Relaxed structures: C2221 Y3TaO7(110) on I41/amd GdVO4(100)

1 cell of Y3TaO7(110) on 1 of GdVO4(100), with [1-10] along [001]; the film is strained by −1.7% and −3.6% in the plane and +2.4% along its normal. The learned potential PET-MAD placed the film on the substrate, for up to three pairs of terminations. DFT then relaxed up to 6 Å on each side of the interface, with the rest of the substrate held and the rest of the film rigid, and the same atoms of each slab alone.

The interface (12 Gd, 90 O, 6 Ta, 12 V and 18 Y atoms), relaxed in r2SCAN+rVV10:
138
Lattice="6.3167 0 0 0 7.1589 0 0 0 53.76" pbc="T T F"
O 5.899 0 7.152
O 5.159 3.576 7.151
O 3.599 1.302 8.283
O 1.143 2.271 8.282
V 0.002 3.577 8.335
O 1.143 4.884 8.278
O 3.602 5.85 8.281
V 4.741 7.156 8.338
Gd 3.21 3.575 8.468
Gd 1.531 7.156 8.467
O 5.246 3.579 9.709
O 5.814 7.153 9.711
O 2.688 3.58 10.634
O 2.052 7.155 10.635
V 3.167 0 11.94
O 4.253 1.313 11.948
O 0.488 2.265 11.949
V 1.573 3.579 11.939
Gd 4.745 3.579 11.926
O 0.484 4.891 11.95
Gd 6.313 7.158 11.928
O 4.253 5.845 11.953
O 2.066 0 13.238
O 2.671 3.579 13.238
O 5.83 0 14.186
O 5.225 3.579 14.186
Gd 1.579 0 15.502
V 4.737 0 15.502
O 3.646 1.316 15.502
O 1.092 2.263 15.502
V 0 3.579 15.502
Gd 3.158 3.579 15.502
O 1.092 4.895 15.502
O 3.646 5.843 15.502
O 5.83 0 16.818
O 5.225 3.579 16.818
O 2.066 0 17.765
O 2.671 3.579 17.765
Gd 0 0 19.081
V 3.158 0 19.081
O 4.25 1.316 19.081
O 0.487 2.263 19.081
V 1.579 3.579 19.081
Gd 4.737 3.579 19.081
O 0.487 4.895 19.081
O 4.25 5.843 19.081
O 2.066 0 20.397
O 2.671 3.579 20.397
O 5.83 0 21.345
O 5.225 3.579 21.345
O 3.645 1.303 22.635
O 1.114 2.264 22.6
V 0.017 3.564 22.645
Gd 3.189 3.578 22.616
Gd 1.593 0.004 22.691
V 4.754 0.012 22.676
O 1.092 4.894 22.682
O 3.664 5.852 22.725
O 5.832 0.084 24.002
O 5.248 3.485 23.952
O 2.713 3.464 24.831
O 2.087 0.147 25.011
O 0.406 4.903 25.894
V 1.529 3.631 26.039
Gd 4.717 3.594 26.226
O 4.235 5.881 26.159
O 0.491 2.278 26.262
Gd 6.245 7.153 26.329
V 3.077 7.118 26.369
O 4.141 1.323 26.676
O 2.536 3.945 27.377
O 1.937 6.633 27.549
O 5.421 3.615 28.416
O 5.624 7.097 28.616
O 2.259 1.717 28.769
Y 4.299 1.734 29.32
Y 1.31 3.512 29.272
Y 1.24 0.135 29.706
Y 4.67 5.325 29.762
O 3.363 3.608 30.388
O 3.313 6.991 30.354
O 0.48 5.128 30.578
O 0.306 2.077 30.669
O 4.712 5.534 32.115
O 0.879 7.131 32.118
O 4.695 1.398 32.357
Ta 0.233 1.751 32.6
Y 3.658 3.481 32.589
Ta 0.283 5.344 32.624
Y 3.17 7.035 32.611
O 2.126 5.011 32.966
O 2.138 1.948 33.091
O 5.975 3.546 33.054
O 0.01 5.64 34.521
O 0.095 1.561 34.614
O 3.534 3.566 34.818
O 3.472 7.107 34.874
Y 2.272 1.76 35.51
Y 5.611 3.595 35.481
Y 5.471 0.015 35.934
Y 2.492 5.339 35.904
O 1.293 3.527 36.543
O 1.232 7.145 36.599
O 4.673 5.139 36.804
O 4.755 2.06 36.895
O 2.607 5.52 38.292
O 5.116 7.129 38.353
O 2.653 1.437 38.505
Ta 4.51 1.768 38.801
Y 1.588 3.482 38.803
Ta 4.505 5.345 38.828
Y 1.111 7.062 38.828
O 0.045 5.016 39.13
O 0.092 1.939 39.339
O 3.898 3.549 39.281
O 4.259 5.64 40.736
O 4.344 1.561 40.829
O 1.466 3.566 41.032
O 1.396 7.092 41.087
Y 0.21 1.76 41.679
Y 3.535 3.633 41.723
Y 0.488 5.324 42.204
Y 3.417 7.134 42.159
O 5.529 0.067 42.907
O 5.536 3.452 42.87
O 2.461 2.057 43.04
O 2.617 5.148 42.999
O 0.491 5.438 44.458
O 3.121 7.151 44.459
Ta 2.462 1.813 44.886
Y 5.817 3.494 45.074
Y 5.376 7.03 45.075
O 0.643 1.382 45.216
Ta 2.401 5.415 45.236
O 4.238 1.99 45.595
O 1.88 3.543 45.556
O 4.303 5.051 45.579
O 1.816 6.274 46.661

The strained slab of C2221 Y3TaO7(110) alone (42 O, 6 Ta and 18 Y atoms), relaxed in r2SCAN+rVV10:
66
Lattice="6.3167 0 0 0 7.1589 0 0 0 32" pbc="T T F"
O 2.244 1.696 6.93
O 5.475 3.519 7.078
O 5.528 7.151 7.291
Y 1.252 3.473 7.659
Y 4.255 1.746 7.787
Y 1.159 0.22 8.148
Y 4.706 5.315 8.203
O 3.268 3.612 8.786
O 3.174 6.93 8.754
O 0.53 5.139 9.004
O 0.576 2.131 9.179
O 4.713 5.535 10.522
O 4.707 1.428 10.564
O 0.838 7.126 10.572
Y 3.629 3.487 10.985
Ta 0.292 5.318 11.03
Y 3.171 7.043 10.996
Ta 0.234 1.743 11.055
O 2.132 5.028 11.414
O 2.152 1.926 11.546
O 5.941 3.535 11.487
O 6.316 5.632 12.935
O 0.084 1.553 13.028
O 3.523 3.558 13.232
O 3.462 7.099 13.288
Y 2.261 1.752 13.923
Y 5.601 3.587 13.895
Y 5.461 0.007 14.348
Y 2.481 5.331 14.318
O 1.283 3.519 14.957
O 1.221 7.137 15.012
O 4.662 5.131 15.217
O 4.744 2.052 15.309
O 2.596 5.512 16.706
O 5.105 7.121 16.766
O 2.643 1.429 16.919
Ta 4.499 1.76 17.215
Y 1.577 3.474 17.217
Ta 4.495 5.337 17.241
Y 1.1 7.054 17.241
O 0.034 5.008 17.544
O 3.887 3.541 17.694
O 0.082 1.931 17.753
O 4.248 5.632 19.149
O 4.333 1.553 19.242
O 1.456 3.558 19.446
O 1.386 7.084 19.501
Y 0.199 1.752 20.093
Y 3.525 3.625 20.137
Y 0.478 5.316 20.618
Y 3.407 7.126 20.573
O 5.518 0.059 21.321
O 5.526 3.444 21.284
O 2.607 5.14 21.412
O 2.451 2.049 21.454
O 0.48 5.43 22.872
O 3.111 7.143 22.873
Ta 2.452 1.805 23.3
Y 5.807 3.486 23.488
Y 5.366 7.022 23.488
O 0.633 1.374 23.629
Ta 2.391 5.407 23.65
O 4.227 1.982 24.009
O 1.87 3.535 23.97
O 4.293 5.043 23.993
O 1.806 6.266 25.075

The interface (12 Gd, 90 O, 6 Ta, 12 V and 18 Y atoms), relaxed in r2SCAN+rVV10:
138
Lattice="6.3167 0 0 0 7.1589 0 0 0 53.76" pbc="T T F"
O 5.899 0 7.256
O 5.159 3.576 7.256
O 3.599 1.302 8.387
O 1.143 2.271 8.387
V 0.002 3.577 8.44
O 1.143 4.884 8.382
O 3.602 5.85 8.385
V 4.741 7.156 8.442
Gd 3.21 3.575 8.573
Gd 1.531 7.156 8.572
O 5.246 3.579 9.813
O 5.814 7.153 9.815
O 2.688 3.58 10.738
O 2.052 7.155 10.739
V 3.167 0 12.044
V 1.573 3.579 12.043
Gd 4.745 3.579 12.03
Gd 6.313 7.158 12.032
O 4.253 1.313 12.053
O 0.488 2.265 12.053
O 0.484 4.891 12.054
O 4.253 5.845 12.058
O 2.066 0 13.343
O 2.671 3.579 13.343
O 5.83 0 14.29
O 5.225 3.579 14.29
Gd 1.579 0 15.606
V 4.737 0 15.606
O 3.646 1.316 15.606
O 1.092 2.263 15.606
V 0 3.579 15.606
Gd 3.158 3.579 15.606
O 1.092 4.895 15.606
O 3.646 5.843 15.606
O 5.83 0 16.922
O 5.225 3.579 16.922
O 2.066 0 17.87
O 2.671 3.579 17.87
Gd 0 0 19.186
V 3.158 0 19.186
O 4.25 1.316 19.186
O 0.487 2.263 19.186
V 1.579 3.579 19.186
Gd 4.737 3.579 19.186
O 0.487 4.895 19.186
O 4.25 5.843 19.186
O 2.066 0 20.502
O 2.671 3.579 20.502
O 5.83 0 21.449
O 5.225 3.579 21.449
O 1.091 4.893 22.743
O 3.652 5.852 22.739
O 3.658 1.31 22.785
O 1.091 2.266 22.777
Gd 3.161 3.583 22.762
V 6.315 3.582 22.763
Gd 1.586 7.157 22.765
V 4.745 7.155 22.766
O 5.216 3.609 24.065
O 5.841 7.125 24.086
O 2.679 3.705 25.014
O 2.1 7.075 25.03
O 0.506 2.27 26.085
Gd 6.284 0.036 26.322
O 4.235 1.312 26.302
V 1.541 3.607 26.282
O 0.443 4.926 26.346
V 3.126 0.019 26.381
Gd 4.719 3.593 26.352
O 4.245 5.887 26.536
O 1.932 0.155 27.606
O 2.598 3.524 27.618
O 5.552 3.113 28.385
O 5.859 0.238 29.287
O 3.553 5.82 29.537
O 3.524 1.663 29.754
Y 1.946 0.153 29.887
Ta 5.368 2.079 29.907
Y 2.479 3.739 29.912
O 0.825 5.225 29.85
Ta 5.333 5.665 30.179
O 0.967 2.142 30.481
O 4.722 3.872 30.662
O 5.212 1.846 32.005
O 5.37 5.993 32.004
O 2.247 0.179 32.208
O 2.263 3.917 32.151
Y 1.025 2.046 32.816
Y 4.371 3.862 32.909
Y 4.248 0.353 33.333
Y 1.269 5.645 33.358
O 0.072 3.807 33.948
O 0.008 0.319 34.023
O 3.458 5.436 34.209
O 3.54 2.357 34.301
O 1.392 5.817 35.698
O 3.901 0.267 35.758
O 1.438 1.734 35.911
Y 6.212 0.2 36.234
Ta 3.295 2.065 36.207
Y 0.373 3.779 36.209
Ta 3.29 5.642 36.233
O 5.147 5.313 36.536
O 5.194 2.236 36.745
O 2.683 3.846 36.687
O 3.044 5.937 38.141
O 3.129 1.858 38.235
O 0.251 3.863 38.438
O 0.19 0.245 38.494
Y 5.306 2.058 39.13
Y 2.329 3.892 39.101
Y 5.526 5.636 39.525
Y 2.189 0.312 39.555
O 4.266 0.283 40.219
O 4.328 3.824 40.163
O 1.39 5.436 40.424
O 1.472 2.357 40.515
O 5.643 5.814 41.898
O 1.848 0.261 41.955
O 5.656 1.76 42.032
Ta 1.181 2.044 42.42
Ta 1.24 5.626 42.403
Y 4.165 0.214 42.47
Y 4.614 3.771 42.458
O 3.073 2.26 42.926
O 0.625 3.852 42.881
O 3.086 5.319 42.863
O 0.915 6.005 44.28
O 0.938 1.865 44.448
O 4.513 0.335 44.673
O 4.599 3.663 44.7
Y 3.08 2.044 45.253
Y 0.306 4.095 45.306
Y 3.526 5.637 45.685
Y 0.226 0.19 45.793
O 2.254 3.874 46.179
O 2.309 0.25 46.391
O 5.542 5.577 46.527

The strained slab of C2221 Y3TaO7(110) alone (42 O, 6 Ta and 18 Y atoms), relaxed in r2SCAN+rVV10:
66
Lattice="6.3167 0 0 0 7.1589 0 0 0 32" pbc="T T F"
O 5.975 3.015 6.941
O 5.905 0.265 8.038
O 3.488 1.775 8.024
O 3.552 5.868 8.006
Ta 5.393 2.143 8.364
O 0.841 5.274 8.395
Y 1.968 0.216 8.514
Y 2.419 3.755 8.514
Ta 5.331 5.692 8.706
O 0.988 2.162 9.136
O 4.675 3.876 9.145
O 5.176 1.871 10.589
O 5.333 5.951 10.553
O 2.258 0.177 10.72
O 2.267 3.952 10.681
Y 0.989 2.048 11.39
Y 4.373 3.86 11.435
Y 4.257 0.361 11.877
Y 1.267 5.646 11.916
O 0.075 3.82 12.499
O 0.015 0.308 12.567
O 3.444 5.439 12.762
O 3.526 2.361 12.854
O 3.887 0.27 14.311
O 1.378 5.82 14.251
O 1.424 1.737 14.464
Y 6.199 0.203 14.787
Ta 3.281 2.068 14.76
Y 0.359 3.782 14.762
Ta 3.277 5.645 14.786
O 5.133 5.316 15.089
O 2.669 3.849 15.239
O 5.18 2.24 15.298
O 3.03 5.94 16.694
O 3.115 1.861 16.788
O 0.176 0.248 17.047
O 0.237 3.866 16.991
Y 5.292 2.061 17.683
Y 2.315 3.895 17.654
Y 2.175 0.315 18.108
Y 5.512 5.639 18.077
O 4.314 3.828 18.716
O 4.252 0.286 18.772
O 1.376 5.439 18.977
O 1.458 2.361 19.068
O 1.834 0.264 20.508
O 5.629 5.817 20.451
O 5.642 1.763 20.585
Y 4.151 0.217 21.023
Ta 1.167 2.047 20.973
Y 4.6 3.774 21.011
Ta 1.226 5.629 20.956
O 0.611 3.855 21.434
O 3.072 5.322 21.416
O 3.059 2.263 21.479
O 0.901 6.008 22.833
O 0.924 1.868 23.001
O 4.499 0.338 23.226
O 4.585 3.666 23.253
Y 3.066 2.047 23.806
Y 0.292 4.098 23.859
Y 3.512 5.64 24.238
Y 0.212 0.194 24.346
O 2.24 3.877 24.732
O 2.296 0.253 24.944
O 5.528 5.58 25.08
